Relaxed surfaces of SrBeCu2 (R-3m)

Miller indices refer to the conventional cell with roughly a = 4.0 Å, c = 15.9 Å. A slab's termination, or an adsorbate's site, needn't be the most stable one. Unless it was free, the lattice is the bulk crystal's, which may come from another functional.

A (0001) slab (6 Be, 12 Cu and 6 Sr atoms), relaxed in r2SCAN:
24
Lattice="4.0432 0 0 0 7.003 0 0 0 31.3003" pbc="T T F"
Sr 0 0.01 7.945
Cu 0 2.36 10.087
Cu 2.022 5.894 10.063
Be 2.022 1.212 10.367
Be 0 4.7 10.413
Cu 2.022 3.547 10.512
Cu 0 0.03 10.773
Sr 0 2.359 12.993
Sr 2.022 5.826 13.027
Cu 2.022 1.169 15.309
Cu 0 4.671 15.333
Be 0 0 15.65
Be 2.022 3.502 15.65
Cu 0 2.332 15.968
Cu 2.022 5.834 15.991
Sr 2.022 1.177 18.274
Sr 0 4.644 18.307
Cu 0 6.973 20.528
Cu 2.022 3.456 20.789
Be 0 2.303 20.888
Be 2.022 5.791 20.933
Cu 2.022 1.109 21.237
Cu 0 4.643 21.213
Sr 0 6.993 23.355

A (0001) slab (3 Be, 6 Cu and 3 Sr atoms), relaxed in r2SCAN with the first 4 atoms held:
12
Lattice="4.0432 0 0 -2.0216 3.5015 0 0 0 28.9785" pbc="T T F"
Cu 0 2.334 13
Be 2.022 1.167 13.328
Cu 0 0 13.656
Sr 0 2.334 15.978
Cu 0 0 7.811
Be 0 2.334 8.116
Cu 2.022 1.167 8.264
Sr 0 0 10.658
Cu 2.022 1.167 18.283
Be 0 0 18.637
Cu 0 2.334 18.989
Sr 2.022 1.167 21.205

A (10-14) slab (6 Be, 12 Cu and 6 Sr atoms), relaxed in r2SCAN:
24
Lattice="4.0432 0 0 0 7.0631 0 0 0 29.8553" pbc="T T F"
Cu 0 2.621 7.954
Sr 2.022 0.059 8.194
Be 2.022 3.582 8.564
Cu 0 4.717 9.053
Cu 2.022 5.007 10.328
Sr 0 2.38 10.934
Be 0 6.023 10.994
Cu 2.022 7.001 11.641
Cu 0 0.211 12.968
Be 2.022 1.186 13.611
Sr 2.022 4.742 13.586
Cu 0 2.233 14.281
Cu 2.022 2.516 15.575
Be 0 3.563 16.244
Sr 0 0.006 16.269
Cu 2.022 4.537 16.887
Cu 0 4.81 18.214
Sr 2.022 2.368 18.921
Be 2.022 5.789 18.861
Cu 0 6.805 19.527
Cu 2.022 0.032 20.802
Be 0 1.167 21.291
Sr 0 4.689 21.662
Cu 2.022 2.127 21.902

A (10-17) slab (14 Be, 28 Cu and 14 Sr atoms), relaxed in r2SCAN:
56
Lattice="4.0432 0 0 0 19.4775 0 0 0 28.7394" pbc="T T F"
Sr 0 18.973 7.62
Cu 0 5.359 8.534
Cu 2.022 14.846 8.589
Be 2.022 6.418 8.927
Be 0 15.921 8.949
Cu 0 7.636 9.106
Cu 2.022 17.152 9.082
Sr 2.022 2.968 9.391
Sr 0 12.439 9.485
Cu 2.022 8.284 10.185
Cu 0 17.817 10.248
Be 2.022 19.056 10.438
Cu 0 0.725 10.741
Be 0 9.318 10.711
Cu 2.022 10.478 11.046
Sr 0 5.899 11.477
Sr 2.022 15.437 11.514
Cu 2.022 1.38 11.931
Cu 0 11.074 12.19
Be 0 2.486 12.333
Be 2.022 12.188 12.582
Cu 2.022 3.646 12.767
Cu 0 13.325 12.929
Sr 0 18.576 13.285
Sr 2.022 8.792 13.496
Cu 0 4.269 13.958
Cu 2.022 13.979 14.082
Be 2.022 5.412 14.37
Be 0 15.151 14.37
Cu 2.022 16.322 14.657
Cu 0 6.555 14.782
Sr 2.022 2.032 15.244
Sr 0 11.726 15.455
Cu 0 16.976 15.811
Cu 2.022 7.178 15.972
Be 2.022 18.113 16.157
Be 0 8.338 16.407
Cu 0 19.228 16.55
Cu 2.022 9.444 16.808
Sr 2.022 14.865 17.226
Sr 0 4.925 17.262
Cu 2.022 0.346 17.693
Be 0 1.506 18.028
Cu 0 10.099 17.998
Be 2.022 11.246 18.301
Cu 0 12.484 18.491
Cu 2.022 2.54 18.554
Sr 2.022 7.856 19.348
Sr 0 17.863 19.255
Cu 0 3.188 19.633
Cu 2.022 13.149 19.658
Be 2.022 4.406 19.812
Be 0 14.381 19.791
Cu 0 5.465 20.205
Cu 2.022 15.456 20.15
Sr 0 11.329 21.119

A (11-26) slab (7 Be, 14 Cu and 7 Sr atoms), relaxed in r2SCAN:
28
Lattice="7.003 0 0 2.3343 6.6662 0 0 0 25.442" pbc="T T F"
Sr 5.881 0.622 7.745
Cu 4.65 3.593 7.849
Be 6.964 3.871 8.173
Cu 2.273 4.088 8.199
Cu 1.142 2.323 9.356
Sr 4.687 6.04 9.464
Be 3.482 2.613 9.554
Cu 5.815 2.841 9.767
Cu 4.651 1.1 10.905
Be 6.998 1.379 11.136
Sr 8.198 4.78 11.062
Cu 2.333 1.677 11.351
Cu 3.507 6.592 12.519
Be 3.502 0.19 12.721
Sr 4.669 3.523 12.721
Cu 5.83 0.455 12.923
Cu 7.004 5.37 14.091
Be 2.34 5.667 14.306
Sr 1.139 2.267 14.38
Cu 4.687 5.946 14.537
Cu 3.523 4.206 15.675
Be 5.855 4.434 15.888
Sr 4.651 1.006 15.978
Cu 8.196 4.724 16.086
Cu 7.064 2.959 17.243
Be 2.373 3.176 17.269
Cu 4.688 3.453 17.593
Sr 3.457 6.425 17.697
